Relaxed structures: SrB2C2

In SrB2C2, one B atom in 16 was replaced by Ga or Ge. All runs used one cell of 40 atoms, in which the atoms and the lattice relaxed.

SrB2C2 (I4/mcm), relaxed in r2SCAN+D3(BJ)-ATM:
{"group": "I4/mcm", "cell": {"a": 5.387, "c": 8.093}, "sites": [["B", "8h", 0.1394, 0.3606, 0.5], ["C", "8h", 0.1585, 0.3415, 0], ["Sr", "4a", 0, 0, 0.25]]}

Ga substituting for B in SrB2C2 (I4/mcm), 1 in 16, relaxed in r2SCAN:
{"group": "Imm2", "cell": {"a": 7.712, "b": 16.315, "c": 7.772}, "sites": [["B", "2a", 0, 0, 0.1339], ["B", "2a", 0, 0, 0.8544], ["B", "2b", 0, 0.5, 0.8561], ["B", "4c", 0.1332, 0, 0.4869], ["B", "4c", 0.1433, 0.5, 0.5127], ["B", "4d", 0, 0.2509, 0.6411], ["B", "4d", 0, 0.251, 0.3615], ["B", "8e", 0.1397, 0.2516, 0.0018], ["C", "2a", 0, 0, 0.3328], ["C", "2a", 0, 0, 0.6524], ["C", "2b", 0, 0.5, 0.3747], ["C", "2b", 0, 0.5, 0.6648], ["C", "4c", 0.1566, 0, 0.9989], ["C", "4c", 0.1726, 0.5, 0.9752], ["C", "4d", 0, 0.2513, 0.8434], ["C", "4d", 0, 0.2526, 0.1595], ["C", "8e", 0.1579, 0.25, 0.5014], ["Ga", "2b", 0, 0.5, 0.1432], ["Sr", "8e", 0.2422, 0.127, 0.7545], ["Sr", "8e", 0.2489, 0.1249, 0.2497]]}

Ga substituting for B in SrB2C2 (I4/mcm), 1 in 16, relaxed in PBEsol:
{"group": "Imm2", "cell": {"a": 7.704, "b": 15.999, "c": 7.76}, "sites": [["B", "2a", 0, 0, 0.1338], ["B", "2a", 0, 0, 0.8548], ["B", "2b", 0, 0.5, 0.8565], ["B", "4c", 0.1327, 0, 0.4875], ["B", "4c", 0.1437, 0.5, 0.5127], ["B", "4d", 0, 0.251, 0.6408], ["B", "4d", 0, 0.2513, 0.3617], ["B", "8e", 0.1394, 0.2519, 0.0017], ["C", "2a", 0, 0, 0.3325], ["C", "2a", 0, 0, 0.6529], ["C", "2b", 0, 0.5, 0.375], ["C", "2b", 0, 0.5, 0.6646], ["C", "4c", 0.1566, 0, 0.9987], ["C", "4c", 0.1729, 0.5, 0.9746], ["C", "4d", 0, 0.2515, 0.8432], ["C", "4d", 0, 0.2532, 0.1597], ["C", "8e", 0.1581, 0.25, 0.5013], ["Ga", "2b", 0, 0.5, 0.143], ["Sr", "8e", 0.2418, 0.1272, 0.7547], ["Sr", "8e", 0.2485, 0.125, 0.2494]]}

Ga substituting for B in SrB2C2 (I4/mcm), 1 in 16, relaxed in r2SCAN+D3(BJ)-ATM:
{"group": "Imm2", "cell": {"a": 7.701, "b": 16.212, "c": 7.76}, "sites": [["B", "2a", 0, 0, 0.1339], ["B", "2a", 0, 0, 0.8546], ["B", "2b", 0, 0.5, 0.8563], ["B", "4c", 0.1331, 0, 0.487], ["B", "4c", 0.1432, 0.5, 0.5127], ["B", "4d", 0, 0.2509, 0.6409], ["B", "4d", 0, 0.2511, 0.3616], ["B", "8e", 0.1396, 0.2517, 0.0017], ["C", "2a", 0, 0, 0.3328], ["C", "2a", 0, 0, 0.6526], ["C", "2b", 0, 0.5, 0.3746], ["C", "2b", 0, 0.5, 0.6649], ["C", "4c", 0.1567, 0, 0.9989], ["C", "4c", 0.1727, 0.5, 0.9753], ["C", "4d", 0, 0.2514, 0.8433], ["C", "4d", 0, 0.2528, 0.1595], ["C", "8e", 0.158, 0.25, 0.5013], ["Ga", "2b", 0, 0.5, 0.1431], ["Sr", "8e", 0.2422, 0.1269, 0.7545], ["Sr", "8e", 0.2487, 0.125, 0.2496]]}

Ga substituting for B in SrB2C2 (I4/mcm), 1 in 16, relaxed in HSE06:
{"group": "Imm2", "cell": {"a": 7.693, "b": 16.335, "c": 7.753}, "sites": [["B", "2a", 0, 0, 0.1336], ["B", "2a", 0, 0, 0.8538], ["B", "2b", 0, 0.5, 0.8556], ["B", "4c", 0.1333, 0, 0.4865], ["B", "4c", 0.1434, 0.5, 0.5126], ["B", "4d", 0, 0.2509, 0.6415], ["B", "4d", 0, 0.251, 0.3615], ["B", "8e", 0.1399, 0.2516, 0.002], ["C", "2a", 0, 0, 0.3326], ["C", "2a", 0, 0, 0.6519], ["C", "2b", 0, 0.5, 0.3748], ["C", "2b", 0, 0.5, 0.6645], ["C", "4c", 0.1564, 0, 0.9984], ["C", "4c", 0.1725, 0.5, 0.9747], ["C", "4d", 0, 0.2512, 0.8438], ["C", "4d", 0, 0.2527, 0.1595], ["C", "8e", 0.1577, 0.25, 0.5016], ["Ga", "2b", 0, 0.5, 0.1432], ["Sr", "8e", 0.2419, 0.1271, 0.7548], ["Sr", "8e", 0.2489, 0.1247, 0.2497]]}

Ge substituting for B in SrB2C2 (I4/mcm), 1 in 16, relaxed in r2SCAN:
{"group": "Imm2", "cell": {"a": 7.696, "b": 16.394, "c": 7.756}, "sites": [["B", "2a", 0, 0, 0.1348], ["B", "2a", 0, 0, 0.8547], ["B", "2b", 0, 0.5, 0.852], ["B", "4c", 0.1329, 0, 0.4891], ["B", "4c", 0.145, 0.5, 0.5112], ["B", "4d", 0, 0.2512, 0.3618], ["B", "4d", 0, 0.2516, 0.6414], ["B", "8e", 0.1397, 0.2523, 0.0021], ["C", "2a", 0, 0, 0.3337], ["C", "2a", 0, 0, 0.6532], ["C", "2b", 0, 0.5, 0.3714], ["C", "2b", 0, 0.5, 0.6613], ["C", "4c", 0.1568, 0, 0.9985], ["C", "4c", 0.171, 0.5, 0.9762], ["C", "4d", 0, 0.2526, 0.8431], ["C", "4d", 0, 0.253, 0.1604], ["C", "8e", 0.1585, 0.2501, 0.5017], ["Ge", "2b", 0, 0.5, 0.1426], ["Sr", "8e", 0.2407, 0.1296, 0.7556], ["Sr", "8e", 0.2475, 0.1266, 0.2488]]}

Ge substituting for B in SrB2C2 (I4/mcm), 1 in 16, relaxed in PBEsol:
{"group": "Imm2", "cell": {"a": 7.687, "b": 16.072, "c": 7.746}, "sites": [["B", "2a", 0, 0, 0.1347], ["B", "2a", 0, 0, 0.8551], ["B", "2b", 0, 0.5, 0.8523], ["B", "4c", 0.1327, 0, 0.4896], ["B", "4c", 0.1451, 0.5, 0.5112], ["B", "4d", 0, 0.2514, 0.362], ["B", "4d", 0, 0.2517, 0.6411], ["B", "8e", 0.1394, 0.2526, 0.0021], ["C", "2a", 0, 0, 0.3335], ["C", "2a", 0, 0, 0.6537], ["C", "2b", 0, 0.5, 0.3716], ["C", "2b", 0, 0.5, 0.661], ["C", "4c", 0.1567, 0, 0.9984], ["C", "4c", 0.1713, 0.5, 0.9756], ["C", "4d", 0, 0.2529, 0.8429], ["C", "4d", 0, 0.2536, 0.1606], ["C", "8e", 0.1587, 0.2501, 0.5017], ["Ge", "2b", 0, 0.5, 0.1425], ["Sr", "8e", 0.2402, 0.1296, 0.7559], ["Sr", "8e", 0.2472, 0.1266, 0.2485]]}

Ge substituting for B in SrB2C2 (I4/mcm), 1 in 16, relaxed in r2SCAN+D3(BJ)-ATM:
{"group": "Imm2", "cell": {"a": 7.684, "b": 16.29, "c": 7.744}, "sites": [["B", "2a", 0, 0, 0.1348], ["B", "2a", 0, 0, 0.8549], ["B", "2b", 0, 0.5, 0.8522], ["B", "4c", 0.1328, 0, 0.4893], ["B", "4c", 0.1449, 0.5, 0.5112], ["B", "4d", 0, 0.2512, 0.3618], ["B", "4d", 0, 0.2516, 0.6412], ["B", "8e", 0.1395, 0.2524, 0.0021], ["C", "2a", 0, 0, 0.3337], ["C", "2a", 0, 0, 0.6534], ["C", "2b", 0, 0.5, 0.3713], ["C", "2b", 0, 0.5, 0.6614], ["C", "4c", 0.1568, 0, 0.9986], ["C", "4c", 0.1712, 0.5, 0.9763], ["C", "4d", 0, 0.2527, 0.843], ["C", "4d", 0, 0.2532, 0.1604], ["C", "8e", 0.1585, 0.2501, 0.5016], ["Ge", "2b", 0, 0.5, 0.1426], ["Sr", "8e", 0.2405, 0.1294, 0.7556], ["Sr", "8e", 0.2474, 0.1266, 0.2487]]}
